Relaxed surfaces of CaHgCd2 (Cmcm)

Miller indices refer to the conventional cell with roughly a = 6.5 Å, b = 12.5 Å, c = 5.0 Å. A slab's termination, or an adsorbate's site, needn't be the most stable one. Unless it was free, the lattice is the bulk crystal's, which may come from another functional.

A (010) slab (6 Ca, 12 Cd and 6 Hg atoms), relaxed in r2SCAN:
24
Lattice="4.854 0 0 0 6.2472 0 0 0 32.6581" pbc="T T F"
Cd 3.641 1.628 7.615
Cd 3.641 4.619 7.615
Hg 1.214 0 8.275
Ca 1.214 3.124 9.264
Ca 3.641 0 10.492
Hg 3.641 3.124 11.301
Cd 1.214 1.48 12.213
Cd 1.214 4.767 12.213
Cd 3.641 1.479 13.949
Cd 3.641 4.768 13.949
Hg 1.214 3.124 14.845
Ca 1.214 0 15.719
Ca 3.641 3.124 16.939
Hg 3.641 0 17.813
Cd 1.214 1.645 18.709
Cd 1.214 4.603 18.709
Cd 3.641 1.644 20.445
Cd 3.641 4.604 20.445
Hg 1.214 0 21.357
Ca 1.214 3.124 22.166
Ca 3.641 0 23.394
Hg 3.641 3.124 24.383
Cd 1.214 1.495 25.043
Cd 1.214 4.752 25.043

A (010) slab (6 Ca, 12 Cd and 6 Hg atoms), relaxed in r2SCAN:
24
Lattice="4.854 0 0 0 6.2472 0 0 0 33.1489" pbc="T T F"
Ca 3.641 0 7.735
Hg 3.641 3.124 8.36
Cd 1.214 1.523 9.119
Cd 1.214 4.724 9.119
Cd 3.641 1.481 10.967
Cd 3.641 4.767 10.967
Hg 1.214 3.124 11.785
Ca 1.214 0 12.723
Ca 3.641 3.124 13.931
Hg 3.641 0 14.796
Cd 1.214 1.637 15.709
Cd 1.214 4.611 15.709
Cd 3.641 1.637 17.44
Cd 3.641 4.611 17.44
Hg 1.214 0 18.352
Ca 1.214 3.124 19.218
Ca 3.641 0 20.426
Hg 3.641 3.124 21.364
Cd 1.214 1.481 22.182
Cd 1.214 4.767 22.182
Cd 3.641 1.523 24.03
Cd 3.641 4.724 24.03
Hg 1.214 3.124 24.789
Ca 1.214 0 25.413

A (041) slab (10 Ca, 20 Cd and 10 Hg atoms), relaxed in r2SCAN:
40
Lattice="6.2472 0 0 3.1236 11.6581 0 0 0 26.845" pbc="T T F"
Hg 6.21 3.552 7.58
Ca 6.229 6.7 7.886
Cd 4.771 9.728 7.979
Cd 7.717 9.726 7.968
Cd 4.612 1.042 8.056
Cd 1.608 1.051 8.066
Ca 3.098 4.038 8.16
Hg 3.107 7.231 8.459
Hg 3.119 11.059 10.135
Ca 6.235 2.577 10.586
Cd 4.753 5.592 10.61
Cd 7.711 5.597 10.62
Cd 4.76 8.568 10.773
Cd 7.724 8.571 10.777
Ca 6.241 11.579 10.902
Hg 3.112 3.102 11.239
Hg 3.13 7.069 12.806
Ca 3.124 10.275 13.208
Cd 1.487 1.624 13.397
Cd 4.747 1.618 13.394
Cd 4.76 4.588 13.448
Cd 1.501 4.594 13.451
Ca 6.246 7.594 13.637
Hg 6.241 10.801 14.039
Hg 3.135 3.11 15.606
Ca 3.13 6.291 15.943
Cd 4.611 9.302 16.072
Cd 7.895 9.299 16.068
Cd 1.494 0.62 16.235
Cd 4.783 0.615 16.225
Ca 6.259 3.634 16.259
Hg 6.252 6.811 16.71
Hg 6.264 10.639 18.386
Ca 3.149 2.174 18.685
Cd 1.635 5.17 18.789
Cd 4.639 5.161 18.779
Cd 4.6 8.142 18.866
Cd 7.901 8.143 18.877
Ca 3.142 11.17 18.959
Hg 6.284 2.659 19.265

A (041) slab with H added as an adsorbate (6 Ca, 12 Cd, 1 H and 6 Hg atoms), relaxed in RPBE with the first 12 atoms held:
25
Lattice="6.4942 0 0 3.2471 12.0364 0 0 0 21.4518" pbc="T T F"
Hg 6.508 3.751 6.332
Hg 3.254 7.441 6.482
Cd 4.92 10.048 6.646
Cd 8.055 10.043 6.637
Cd 1.687 1.099 6.801
Cd 4.829 1.092 6.799
Ca 3.265 4.185 6.869
Ca 6.493 6.94 6.864
Hg 3.242 11.346 9.121
Ca 6.503 2.571 9.459
Cd 1.668 5.605 9.471
Cd 4.854 5.588 9.487
Cd 8.108 8.542 9.307
Cd 4.696 8.58 9.486
Hg 3.239 2.812 9.821
Ca 6.486 11.452 9.816
H 7.471 9.505 11.103
Ca 6.477 7.533 12.041
Ca 3.009 10.103 12.07
Cd 1.47 1.183 12.241
Cd 4.825 1.208 12.269
Cd 1.523 4.286 12.384
Cd 4.9 4.29 12.362
Hg 3.211 6.865 12.501
Hg 6.237 10.596 13.194

A (041) slab with H added as an adsorbate (6 Ca, 12 Cd, 1 H and 6 Hg atoms), relaxed in RPBE with the first 12 atoms held:
25
Lattice="6.4942 0 0 3.2471 12.0364 0 0 0 21.4518" pbc="T T F"
Hg 6.508 3.751 6.332
Hg 3.254 7.441 6.482
Cd 4.92 10.048 6.646
Cd 8.055 10.043 6.637
Cd 1.687 1.099 6.801
Cd 4.829 1.092 6.799
Ca 3.265 4.185 6.869
Ca 6.493 6.94 6.864
Hg 3.242 11.346 9.121
Ca 6.503 2.571 9.459
Cd 1.668 5.605 9.471
Cd 4.854 5.588 9.487
Cd 8.128 8.612 9.441
Ca 6.47 11.635 9.425
Cd 4.843 8.609 9.61
Hg 3.246 2.86 9.826
Cd 4.762 1.054 12.1
Cd 1.375 1.095 12.229
Hg 3.441 6.683 12.238
Ca 6.695 7.296 12.231
Ca 2.958 9.962 12.185
Cd 5.088 4.102 12.356
Cd 1.685 4.163 12.387
Hg 6.17 10.478 12.395
H 7.739 8.988 13.287

A (041) slab (6 Ca, 12 Cd and 6 Hg atoms), relaxed in RPBE with the first 12 atoms held:
24
Lattice="6.4942 0 0 3.2471 12.0364 0 0 0 21.4518" pbc="T T F"
Hg 6.508 3.751 6.332
Hg 3.254 7.441 6.482
Cd 4.92 10.048 6.646
Cd 8.055 10.043 6.637
Cd 1.687 1.099 6.801
Cd 4.829 1.092 6.799
Ca 3.265 4.185 6.869
Ca 6.493 6.94 6.864
Hg 3.242 11.346 9.121
Ca 6.503 2.571 9.459
Cd 1.668 5.605 9.471
Cd 4.854 5.588 9.487
Cd 4.834 8.584 9.5
Cd 8.139 8.601 9.473
Ca 6.485 11.611 9.479
Hg 3.248 2.839 9.792
Cd 1.578 1.025 12.134
Ca 6.498 7.213 12.086
Ca 3.231 9.982 12.094
Cd 4.913 1.027 12.163
Cd 1.569 4.103 12.343
Cd 4.924 4.115 12.329
Hg 3.239 6.722 12.537
Hg 6.483 10.388 12.58

A (010) slab with H added as an adsorbate (4 Ca, 8 Cd, 1 H and 4 Hg atoms), relaxed in RPBE with the first 11 atoms held:
17
Lattice="5.054 0 0 0 6.4942 0 0 0 26.2913" pbc="T T F"
Cd 3.79 1.691 6.316
Cd 3.79 4.804 6.316
Hg 1.263 0 7.083
Ca 1.263 3.247 8.012
Ca 3.79 0 9.294
Hg 3.79 3.247 10.049
Cd 1.263 1.527 10.997
Cd 1.263 4.968 10.997
Cd 3.79 1.527 12.794
Cd 3.79 4.968 12.794
Hg 1.263 3.247 13.742
Ca 1.345 0.013 14.577
Ca 3.705 3.084 15.749
H 2.507 1.215 16.242
Hg 3.877 6.119 16.711
Cd 1.303 4.64 17.569
Cd 0.939 1.617 17.68

A (010) slab with H added as an adsorbate (4 Ca, 8 Cd, 1 H and 4 Hg atoms), relaxed in RPBE with the first 11 atoms held:
17
Lattice="5.054 0 0 0 6.4942 0 0 0 26.2913" pbc="T T F"
Cd 3.79 1.691 6.316
Cd 3.79 4.804 6.316
Hg 1.263 0 7.083
Ca 1.263 3.247 8.012
Ca 3.79 0 9.294
Hg 3.79 3.247 10.049
Cd 1.263 1.527 10.997
Cd 1.263 4.968 10.997
Cd 3.79 1.527 12.794
Cd 3.79 4.968 12.794
Hg 1.263 3.247 13.742
Ca 1.263 0 14.492
Ca 3.79 3.247 15.806
Hg 3.79 0 16.614
Cd 1.263 1.736 17.557
Cd 1.263 4.758 17.557
H 3.79 3.247 17.974

A (010) slab (4 Ca, 8 Cd and 4 Hg atoms), relaxed in RPBE with the first 11 atoms held:
16
Lattice="5.054 0 0 0 6.4942 0 0 0 26.2913" pbc="T T F"
Cd 3.79 1.691 6.316
Cd 3.79 4.804 6.316
Hg 1.263 0 7.083
Ca 1.263 3.247 8.012
Ca 3.79 0 9.294
Hg 3.79 3.247 10.049
Cd 1.263 1.527 10.997
Cd 1.263 4.968 10.997
Cd 3.79 1.527 12.794
Cd 3.79 4.968 12.794
Hg 1.263 3.247 13.742
Ca 1.263 0 14.451
Ca 3.791 3.238 15.732
Hg 3.789 6.485 16.725
Cd 1.26 1.69 17.489
Cd 1.261 4.787 17.49

A (110) slab (4 Ca, 8 Cd and 4 Hg atoms), relaxed in RPBE:
16
Lattice="5.054 0 0 0 7.2971 0 0 0 24.6702" pbc="T T F"
Cd 1.263 4.218 7.678
Ca 1.263 0.513 7.922
Cd 3.79 2.648 8.29
Hg 3.79 5.923 8.335
Hg 1.263 2.461 10.515
Cd 1.263 5.684 10.629
Ca 3.79 0.549 11.066
Cd 3.79 4.141 11.321
Cd 1.263 0.121 13.349
Ca 1.263 3.713 13.605
Cd 3.79 5.875 14.041
Hg 3.79 1.801 14.155
Hg 1.263 5.637 16.335
Cd 1.263 1.614 16.381
Ca 3.79 3.75 16.748
Cd 3.79 0.044 16.992

A (110) slab with H added as an adsorbate (4 Ca, 8 Cd, 1 H and 4 Hg atoms), relaxed in RPBE with the first 10 atoms held:
17
Lattice="5.054 0 0 0 7.2971 0 0 0 24.6702" pbc="T T F"
Cd 1.263 4.218 6.428
Ca 1.263 0.513 6.672
Cd 3.79 2.648 7.04
Hg 3.79 5.923 7.085
Hg 1.263 2.461 9.265
Cd 1.263 5.684 9.379
Ca 3.79 0.549 9.816
Cd 3.79 4.141 10.071
Cd 1.263 0.121 12.099
Ca 1.263 3.713 12.355
Cd 3.807 5.856 12.801
Hg 3.786 1.81 12.894
Hg 1.316 5.66 15.027
Cd 1.312 1.619 15.082
Ca 3.806 3.758 15.548
Cd 3.894 7.241 15.952
H 3.008 1.812 16.419

A (110) slab with H added as an adsorbate (4 Ca, 8 Cd, 1 H and 4 Hg atoms), relaxed in RPBE with the first 10 atoms held:
17
Lattice="5.054 0 0 0 7.2971 0 0 0 24.6702" pbc="T T F"
Cd 1.263 4.218 6.428
Ca 1.263 0.513 6.672
Cd 3.79 2.648 7.04
Hg 3.79 5.923 7.085
Hg 1.263 2.461 9.265
Cd 1.263 5.684 9.379
Ca 3.79 0.549 9.816
Cd 3.79 4.141 10.071
Cd 1.263 0.121 12.099
Ca 1.263 3.713 12.355
Cd 3.79 5.849 12.803
Hg 3.79 1.785 13.081
Hg 1.263 5.699 14.863
Cd 1.263 1.561 15.161
Ca 3.79 3.792 15.68
Cd 3.79 0 16.051
H 3.79 5.611 16.982

A (110) slab (4 Ca, 8 Cd and 4 Hg atoms), relaxed in RPBE with the first 10 atoms held:
16
Lattice="5.054 0 0 0 7.2971 0 0 0 24.6702" pbc="T T F"
Cd 1.263 4.218 6.428
Ca 1.263 0.513 6.672
Cd 3.79 2.648 7.04
Hg 3.79 5.923 7.085
Hg 1.263 2.461 9.265
Cd 1.263 5.684 9.379
Ca 3.79 0.549 9.816
Cd 3.79 4.141 10.071
Cd 1.263 0.121 12.099
Ca 1.263 3.713 12.355
Cd 3.79 5.829 12.776
Hg 3.79 1.823 12.88
Cd 1.263 1.529 14.995
Hg 1.263 5.581 15.099
Ca 3.79 3.689 15.492
Cd 3.79 7.254 15.76
